Relaxed surfaces of Ag2CuSnS4 (I-42m)

Miller indices refer to the conventional cell with roughly a = 5.4 Å, c = 12.0 Å. A slab's termination, or an adsorbate's site, needn't be the most stable one. Unless it was free, the lattice is the bulk crystal's, which may come from another functional.

A (110) slab (6 Ag, 3 Cu, 12 S and 3 Sn atoms), relaxed in r2SCAN+rVV10 with the first 8 atoms held:
24
Lattice="7.1009 0 0 -3.0142 6.4293 0 0 0 24.0224" pbc="T T F"
S 3.205 2.476 11.009
Ag 3.55 0 11.109
Ag -1.507 3.215 11.109
S -1.853 5.691 11.208
Cu 0 0 13.013
S -0.193 2.262 13.013
Sn 2.043 3.215 13.013
S 1.957 5.644 13.013
S 2.903 2.668 7.045
S -1.525 5.483 7.408
Ag 3.512 0.562 7.903
Ag 5.068 3.011 7.903
Cu 2.116 3.169 9.055
Sn -2.92 6.369 9.14
S -0.042 2.366 9.153
S 1.926 5.463 9.153
S -1.764 5.635 14.817
S 3.207 2.475 15.014
Ag -1.43 3.111 15.107
Ag 0.662 6.403 15.107
Sn 6.755 0.22 16.255
Cu 1.722 3.419 16.363
S -0.074 2.404 17.147
S 1.878 5.476 17.147

A (001) slab (6 Ag, 3 Cu, 12 S and 3 Sn atoms), relaxed in r2SCAN+rVV10:
24
Lattice="5.3869 0 0 0 5.3869 0 0 0 32.3782" pbc="T T F"
Ag 0 2.693 8.332
S 3.824 1.054 8.797
S 1.563 4.333 8.797
Cu 0 0 10.123
Sn 2.693 2.693 10.196
S 1.217 1.304 11.587
S 4.17 4.083 11.587
Ag 2.693 0 13.108
Ag 0 2.693 13.249
S 3.95 1.396 14.813
S 1.437 3.991 14.813
Sn 0 0 16.189
Cu 2.693 2.693 16.189
S 1.437 1.396 17.565
S 3.95 3.991 17.565
Ag 0 2.693 19.129
Ag 2.693 0 19.27
S 4.17 1.304 20.791
S 1.217 4.083 20.791
Sn 2.693 2.693 22.182
Cu 0 0 22.255
S 1.563 1.054 23.581
S 3.824 4.333 23.581
Ag 0 2.693 24.046

A (101) slab (12 Ag, 6 Cu, 24 S and 6 Sn atoms), relaxed in r2SCAN+rVV10 with the first 22 atoms held:
48
Lattice="7.1009 0 0 -3.0142 9.9686 0 0 0 29.1403" pbc="T T F"
S 0.086 1.344 11.513
S 2.13 6.328 11.513
Cu 5.058 0.838 12.113
Cu 0 5.822 12.113
S 3.896 2.693 12.713
S -1.161 7.677 12.713
Ag 1.507 2.293 13.342
Ag 3.55 7.277 13.342
S 0.193 4.363 13.842
S 2.237 9.348 13.842
Sn 5.058 3.749 14.57
Sn 0 8.733 14.57
S 1.853 0.772 15.299
S 3.896 5.756 15.299
Ag 6.565 0.22 15.798
Ag 1.507 5.204 15.798
S 5.144 2.182 16.427
S 0.086 7.166 16.427
Cu 3.014 1.675 17.027
Cu 5.058 6.66 17.027
S 1.853 3.531 17.627
S 3.896 8.515 17.627
S 1.014 6.99 7.584
S 5.961 2.148 7.684
Cu 6.696 0.234 8.224
Ag -1.022 6.597 8.741
S 2.181 3.596 8.784
Ag 3.811 1.807 8.926
S 4.287 8.286 8.917
Sn 0.047 2.948 9.63
Sn 1.985 7.791 9.555
S 0.893 9.828 10.431
S -1.222 4.875 10.471
Ag 3.442 4.264 10.801
Ag -1.523 9.343 10.815
Ag -0.524 3.058 18.3
Ag 1.511 7.976 18.377
S 3.269 0.172 18.688
S 5.173 5.112 18.692
Sn -2.03 9.669 19.481
Sn 2.973 4.449 19.59
S -0.144 1.644 20.283
Ag 4.565 1.557 20.312
S 1.727 6.406 20.349
Ag -0.794 6.538 20.303
Cu 3.503 7.431 20.943
S 3.005 2.985 21.42
S -1.798 8.403 21.534

A (103) slab (16 Ag, 8 Cu, 32 S and 8 Sn atoms), relaxed in r2SCAN+rVV10 with the first 22 atoms held:
64
Lattice="5.3869 0 0 0 20.1201 0 0 0 27.2358" pbc="T T F"
S 4.111 5.295 11.668
S 1.417 15.355 11.668
Cu 0 7.14 12.013
Cu 2.693 17.2 12.013
S 4.111 8.985 12.359
S 1.417 19.045 12.359
Ag 2.693 1.028 12.816
Ag 0 11.088 12.816
S 1.276 3.018 13.357
S 3.97 13.078 13.357
Sn 2.693 4.976 13.618
Sn 0 15.036 13.618
S 1.276 6.934 13.879
S 3.97 16.994 13.879
Ag 2.693 8.925 14.42
Ag 0 18.985 14.42
S 4.111 0.968 14.877
S 1.417 11.028 14.877
Cu 0 2.813 15.222
Cu 2.693 12.873 15.222
S 4.111 4.658 15.567
S 1.417 14.718 15.567
S 4.334 5.695 7.315
Sn 4.738 3.362 7.805
S 1.836 15.07 8.047
S 3.838 9.933 8.363
Ag 4.947 7.726 8.504
S 1.269 19.745 8.455
S 3.45 13.99 8.641
Ag 2.003 17.435 8.579
S 1.548 3.461 9.072
Cu 2.303 1.411 9.302
Ag 2.974 5.56 9.4
Cu 5.319 10.922 9.533
Ag 5.278 15.196 9.754
S 1.363 7.392 10.185
S 3.978 17.381 10.151
Sn 2.686 9.42 10.427
Sn 5.337 19.379 10.442
S 4.016 1.276 10.712
S 1.496 11.517 10.845
Ag 3.242 13.475 11.027
Ag 0.154 3.296 11.134
Ag 2.848 16.717 16.102
Ag 0.548 6.538 16.209
S 4.19 8.495 16.391
S 1.322 18.737 16.523
Sn 2.643 0.634 16.794
Sn 5.38 10.593 16.809
S 1.284 2.631 17.085
S 4.057 12.62 17.05
Ag 2.584 4.816 17.482
Cu 2.626 9.091 17.703
Ag 0.28 14.452 17.836
Cu 4.996 18.602 17.933
S 4.241 16.551 18.164
S 0.757 6.023 18.595
Ag 4.697 2.578 18.656
Ag 2.253 12.286 18.731
S 3.963 0.267 18.781
S 1.145 10.08 18.873
S 4.529 4.943 19.188
Sn 2.044 16.651 19.431
S 1.641 14.318 19.921

A (213) slab (10 Ag, 5 Cu, 20 S and 5 Sn atoms), relaxed in r2SCAN+rVV10 with the first 16 atoms held:
40
Lattice="7.1009 0 0 2.0433 11.8709 0 0 0 24.4213" pbc="T T F"
S 3.896 8.592 10.349
Sn 5.058 6.463 10.516
S 7.187 10.342 10.792
Ag 1.507 8.296 11.032
S 1.853 0.196 11.326
Cu 5.058 10.13 11.548
S 5.251 2.184 11.662
Ag 6.565 0.092 12.064
S 1.853 4.055 12.412
Sn 3.014 1.926 12.579
S 5.144 5.805 12.855
Ag 6.565 3.759 13.095
S 1.853 7.53 13.389
Cu 3.014 5.592 13.611
S 5.251 9.517 13.725
Ag 6.565 7.426 14.127
S 6.276 9.529 7.036
S 2.416 11.516 7.593
S 3.985 1.354 8.203
Ag 4.091 9.863 8.204
Cu 6.912 7.976 8.342
Sn 7.293 11.193 8.475
S 7.095 2.999 8.714
Ag 1.627 1.305 8.973
S 3.969 4.837 9.121
Cu 5.072 2.884 9.454
Ag 1.66 4.28 9.794
S 7.398 6.485 9.77
S 9.046 11.447 14.532
Ag 6.689 11.175 14.632
Sn 3.026 9.254 14.746
S 3.278 1.344 14.938
Cu 1.102 1.302 15.114
Ag 4.775 3.224 15.369
Sn 1.151 5.211 15.675
S 7.129 3.075 15.793
S 3.523 5.209 15.949
Ag 4.83 7.249 16.646
S 7.193 7.034 16.709
S 3.158 8.903 17.057

A (102) slab (12 Ag, 6 Cu, 24 S and 6 Sn atoms), relaxed in r2SCAN+rVV10:
48
Lattice="5.3869 0 0 0 16.116 0 0 0 24.6834" pbc="T T F"
S 1.431 3.958 6.85
S 1.802 11.963 7.064
S 1.101 0.117 7.24
S 1.375 8.163 7.366
Cu 2.369 10.071 7.834
Ag 2.244 14.162 7.776
Sn 2.286 2.039 7.899
Ag 2.374 5.953 7.852
Ag 0.304 12.184 8.989
Ag 0.26 4.133 9.107
S 4.071 10.206 9.239
Cu 5.365 0.025 9.274
S 4.16 2.015 9.351
Sn 0.025 8.163 9.356
S 4.147 14.238 9.354
S 4.105 6.129 9.564
S 1.336 0.174 11.113
S 1.487 8.192 11.306
Sn 2.705 14.289 11.335
S 1.409 4.412 11.367
Cu 2.727 6.274 11.38
Ag 2.757 10.374 11.372
S 1.223 12.358 11.371
Ag 2.723 2.264 11.469
Ag 0.029 0.392 13.215
Sn 0.011 4.483 13.348
S 3.917 6.414 13.312
Ag 0.064 8.398 13.311
Cu 0.033 12.498 13.303
S 4.102 14.36 13.316
S 4.181 10.58 13.378
S 4.029 2.482 13.57
S 1.412 12.643 15.119
S 1.467 0.642 15.332
S 1.453 4.534 15.329
Sn 2.719 10.61 15.328
Cu 2.672 2.631 15.41
S 1.377 8.566 15.445
Ag 2.953 14.64 15.576
Ag 2.997 6.588 15.695
Sn 4.979 0.617 16.785
Cu 5.063 8.702 16.85
Ag 5.068 12.819 16.831
Ag 4.938 4.61 16.908
S 4.069 10.609 17.317
S 3.795 2.539 17.443
S 4.495 6.81 17.62
S 4.125 14.814 17.834

A (112) slab (8 Ag, 4 Cu, 16 S and 4 Sn atoms), relaxed in r2SCAN+rVV10 with the first 16 atoms held:
32
Lattice="7.1009 0 0 0 7.6182 0 0 0 24.9972" pbc="T T F"
S 2.237 3.809 10.415
S 2.13 0 10.583
S 5.939 1.805 10.63
S 5.939 5.813 10.63
Cu 0 0 11.368
Ag 3.55 1.905 11.368
Sn 0 3.809 11.368
Ag 3.55 5.714 11.368
S 0.193 0 13.629
S 3.896 2.004 13.844
S 0.086 3.809 13.797
S 3.896 5.614 13.844
Sn 5.058 0 14.583
Ag 1.507 1.905 14.583
Cu 5.058 3.809 14.583
Ag 1.507 5.714 14.583
S 4.432 0 7.308
S 1.013 1.986 7.357
S 1.013 5.632 7.357
S 4.241 3.809 7.55
Sn 2.156 0 8.124
Ag 5.706 1.99 8.086
Cu 2.147 3.809 8.108
Ag 5.706 5.628 8.086
S 5.034 3.809 16.826
S 5.279 0 17.018
S 1.951 1.871 17.127
Ag 6.687 2.104 17.102
Ag 6.687 5.514 17.102
S 1.951 5.747 17.127
Cu 3.077 0 17.199
Sn 3.028 3.809 18.355

A (111) slab (12 Ag, 6 Cu, 24 S and 6 Sn atoms), relaxed in r2SCAN+rVV10 with the first 19 atoms held:
48
Lattice="7.6182 0 0 -3.8091 12.5762 0 0 0 24.9686" pbc="T T F"
Cu 0 6.865 10.508
Sn 3.809 6.865 10.508
S 3.809 1.919 10.83
S 0 1.858 11.02
Ag 1.905 3.432 11.416
Ag 5.714 3.432 11.416
S -2.004 11.265 11.907
S 2.004 11.265 11.907
Cu 0 0 12.323
Sn 3.809 0 12.323
S 0 7.63 12.645
S 3.809 7.57 12.835
Ag -1.905 9.144 13.231
Ag 1.905 9.144 13.231
S 2.004 4.4 13.722
S 5.614 4.4 13.722
Sn 0 5.711 14.138
Cu 3.809 5.711 14.138
S 0 0.765 14.46
S 3.809 2.563 7.039
S 0 3.207 7.552
S -1.849 12.353 8.217
S 1.849 12.353 8.217
Ag 2.343 3.916 8.292
Ag 5.275 3.916 8.292
Cu 3.809 1.018 8.617
Sn 0 1.088 8.685
S 3.809 8.849 9.124
S 0 8.685 9.283
Ag -1.783 10.244 9.561
Ag 1.783 10.244 9.561
S 1.814 5.57 10.021
S 5.804 5.57 10.021
S 3.809 0.84 14.614
Ag 1.787 2.337 15.202
Ag 5.831 2.337 15.202
Cu 0 11.346 15.321
S -1.855 10.179 15.578
S 1.855 10.179 15.578
Ag -1.841 7.879 16.194
Ag 1.841 7.879 16.194
Sn 3.809 11.625 16.253
S 3.809 6.371 16.395
S 0 6.23 16.514
Sn 3.809 4.085 17.08
Cu 0 4.09 17.163
S 1.815 2.956 17.686
S 5.803 2.956 17.686

A (211) slab (20 Ag, 10 Cu, 40 S and 10 Sn atoms), relaxed in r2SCAN+rVV10 with the first 30 atoms held:
80
Lattice="10.4144 0 0 -1.324 14.1399 0 0 0 26.2092" pbc="T T F"
S 1.922 4.371 11.031
S 1.26 11.441 11.031
Ag 7.994 3.339 11.333
Ag 7.332 10.409 11.333
S 8.418 5.778 11.697
S 7.756 12.848 11.697
Sn 4.18 4.496 11.924
Sn 3.518 11.566 11.924
S 4.854 6.805 12.274
S 4.192 13.875 12.274
Ag 0.366 5.652 12.514
Ag -0.296 12.722 12.514
S 1.525 1.028 12.693
S 0.863 8.098 12.693
Cu 6.966 6.809 13.105
Cu 6.304 13.879 13.105
S 8.156 1.928 13.393
S 7.494 8.997 13.393
Ag 3.814 0.896 13.695
Ag 3.152 7.966 13.695
S 4.238 3.335 14.059
S 3.576 10.405 14.059
Sn 0 2.052 14.286
Sn -0.662 9.122 14.286
S 0.674 4.362 14.636
S 0.012 11.432 14.636
Ag 6.6 3.209 14.876
Ag 5.938 10.279 14.876
S 7.098 5.655 15.055
S 6.436 12.725 15.055
S 2.852 11.693 7.405
Sn 1.392 9.744 7.603
S -0.527 5.951 7.74
S 3.309 3.616 7.94
S 9.151 13.109 7.852
S 6.091 6.628 8.457
Ag 9.12 10.832 8.499
S 5.329 13.965 8.524
Ag 9.701 3.794 8.619
Cu 5.022 4.746 8.794
Cu 4.5 11.949 8.846
Ag 1.031 12.756 8.791
S 2.826 1.857 8.86
Ag 1.805 5.682 8.872
S 2.251 8.146 9.313
Sn 8.327 6.712 9.425
Sn 7.547 13.89 9.486
S 9.755 1.959 10.049
Ag 4.625 7.955 10.009
S 9.002 9.016 9.984
Ag 4.827 0.883 10.109
S 5.021 10.45 10.346
S 5.681 3.326 10.415
Cu 1.553 2.126 10.716
Cu 0.791 9.191 10.703
Cu 2.783 4.398 15.533
Cu 2.118 11.242 15.609
S 2.767 13.494 15.728
S 3.341 6.674 15.944
Ag 9.332 5.426 16.226
Ag 8.549 12.22 16.252
S -0.019 0.768 16.389
S -0.458 7.9 16.377
Ag 2.418 0.809 16.596
Ag 2.026 8.636 16.723
Sn 5.686 6.67 16.774
Sn 4.961 13.639 16.803
S 6.812 1.87 17.103
S 6.349 9.004 17.093
Cu 8.502 9.433 17.222
Cu 8.996 2.183 17.289
Ag 4.215 10.378 17.308
S 2.78 3.085 17.416
S 1.436 10.837 17.753
Ag 5.134 3.509 17.85
S -0.613 10.987 18.069
S 9.4 4.058 18.327
Sn 1.283 4.89 18.281
S 5.021 12.269 18.677
S 5.855 5.571 18.833
